Relaxed point defects in NbCuCs2Te4 (C2)

Each is one defect in a periodic cell, named by the atoms that it adds and removes. Nearby atoms may have rearranged, and its site needn't be the most stable one. Unless it was free, the lattice is the bulk crystal's, which may come from another functional.

One Cu vacancy (Cs16Cu7Nb8Te32), relaxed in r2SCAN:
63
Lattice="0 13.6278 0 10.3148 -6.8139 5.7544 12.93 -13.6278 -11.3541" pbc="T T T"
Cs 12.92 -8.787 -11.341
Te 13.763 -1.511 -9.501
Cs 15.871 -11.77 -8.497
Cu 16.001 -6.801 -8.477
Cs 11.795 -4.856 -8.506
Te 18.212 -15.114 -7.608
Te 14.036 -8.304 -7.635
Te 9.827 -1.511 -7.511
Te 8.425 -5.327 -6.556
Te 21.019 -12.125 -6.471
Te 16.829 -5.304 -6.505
Te 12.559 1.466 -6.45
Cs 10.67 -8.787 -5.671
Cs 6.47 -1.922 -5.669
Cs 14.769 -1.895 -5.713
Nb 19.042 -13.626 -5.614
Nb 14.863 -6.812 -5.644
Nb 10.633 -0.015 -5.554
Cs 19.136 -8.709 -5.545
Te 17.075 -12.118 -4.753
Te 12.886 -5.311 -4.786
Te 21.346 -5.347 -4.808
Te 8.646 1.499 -4.706
Te 7.287 5.313 -3.694
Te 19.869 -15.118 -3.622
Te 15.692 -8.3 -3.649
Te 11.499 -1.483 -3.539
Cu 17.903 -13.615 -2.78
Cs 13.712 -11.719 -2.788
Cu 13.731 -6.793 -2.815
Cs 18.034 -4.956 -2.76
Cs 9.53 -4.879 -2.849
Cs 5.33 1.889 -2.829
Cu 5.33 6.816 -2.829
Cu 9.518 0.02 -2.739
Te 11.767 -8.3 -1.978
Te 3.373 5.313 -1.963
Te 7.558 -1.489 -1.912
Te 15.954 -1.504 -1.935
Te 2.014 1.499 -0.952
Te 6.175 8.296 -0.855
Te 14.572 -5.305 -0.843
Te 10.351 1.507 -0.772
Nb 12.598 -6.809 0.012
Cs 4.19 -1.922 0.011
Cs 8.381 4.893 -0.002
Nb 4.204 6.8 0.033
Cs 12.594 -1.92 0.099
Nb 8.376 0.004 0.084
Nb 16.77 -0.014 0.064
Te 10.624 -5.307 0.869
Te 6.403 1.509 0.939
Te 2.235 8.3 0.898
Te 14.8 1.483 0.951
Te 13.417 -8.303 2.009
Te 5.021 5.31 2.031
Te 9.208 -1.486 2.074
Cu 11.457 -6.794 2.836
Cs 7.263 -4.905 2.885
Cu 7.243 0.021 2.912
Cs 11.445 1.935 2.946
Te 9.475 5.331 3.636
Nb 10.342 -6.829 5.65
